Relaxed structures from a DFT study of the reaction SiH3* → SiH* + H2(g) (elimination from an adsorbed fragment; the group's H leaves with one of its own H atoms) at two bonded surface atoms (Ge-SiH3 and Ge-H) on otherwise H-covered Ge(110)

They can include metastable forms and reference structures, such as a clean host or a free molecule. Learned potentials proposed many of the starting structures, and made any amorphous part.

A slab (Ge60H26Si), relaxed in r2SCAN+rVV10 with the first 24 atoms held:
87
Lattice="12.0007 0 0 0 11.3144 0 0 0 25" pbc="T T F"
H 0 0.889 6
H 4 0.889 6
H 8.001 0.889 6
H 2 3.354 6
H 6 3.354 6
H 10.001 3.354 6
H 0 6.546 6
H 4 6.546 6
H 8.001 6.546 6
H 2 9.011 6
H 6 9.011 6
H 10.001 9.011 6
Ge 0 0 7.257
Ge 4 0 7.257
Ge 8.001 0 7.257
Ge 2 4.243 7.257
Ge 6 4.243 7.257
Ge 10.001 4.243 7.257
Ge 0 5.657 7.257
Ge 4 5.657 7.257
Ge 8.001 5.657 7.257
Ge 2 9.9 7.257
Ge 6 9.9 7.257
Ge 10.001 9.9 7.257
Ge 0.001 1.416 9.235
Ge 4 1.414 9.238
Ge 7.999 1.416 9.235
Ge 2.002 2.829 9.236
Ge 5.998 2.829 9.236
Ge 10 2.827 9.235
Ge 0.001 7.073 9.235
Ge 4 7.071 9.243
Ge 7.998 7.073 9.235
Ge 2.001 8.484 9.235
Ge 5.999 8.484 9.235
Ge 10 8.482 9.235
Ge 2.003 4.242 11.229
Ge 5.996 4.242 11.229
Ge 10 4.25 11.221
Ge 0.002 5.659 11.227
Ge 4 5.663 11.246
Ge 7.997 5.659 11.227
Ge 1.999 9.897 11.227
Ge 6 9.897 11.227
Ge 10 9.896 11.225
Ge 4 11.311 11.229
Ge 8.002 11.312 11.223
Ge 11.999 11.313 11.223
Ge 4 1.398 13.23
Ge 8.007 1.422 13.207
Ge 11.993 1.423 13.207
Ge 2.002 2.818 13.214
Ge 5.998 2.818 13.214
Ge 10 2.841 13.212
Ge 8.001 7.07 13.223
Ge 11.999 7.069 13.223
Ge 1.994 8.488 13.224
Ge 6.005 8.489 13.224
Ge 10 8.485 13.222
Ge 4 7.081 13.25
Ge 8.01 0.005 15.18
Ge 11.99 0.006 15.18
Ge 2.009 4.25 15.179
Ge 5.99 4.25 15.178
Ge 10 4.259 15.192
Ge 0.006 5.636 15.192
Ge 7.992 5.635 15.191
Ge 3.999 5.656 15.237
Ge 1.975 9.925 15.19
Ge 6.024 9.926 15.189
Ge 10 9.925 15.188
Ge 3.999 11.281 15.211
H 8.011 0.901 16.433
H 11.989 0.901 16.434
H 2.006 3.364 16.44
H 5.992 3.363 16.439
H 10 3.355 16.44
H 0.013 6.533 16.445
H 7.985 6.533 16.445
H 1.908 9.03 16.439
H 6.09 9.031 16.44
H 10 9.037 16.447
H 4 0.87 16.459
H 3.998 8.193 17.336
Si 4.003 6.713 17.384
H 2.797 6.257 18.124
H 5.214 6.263 18.119
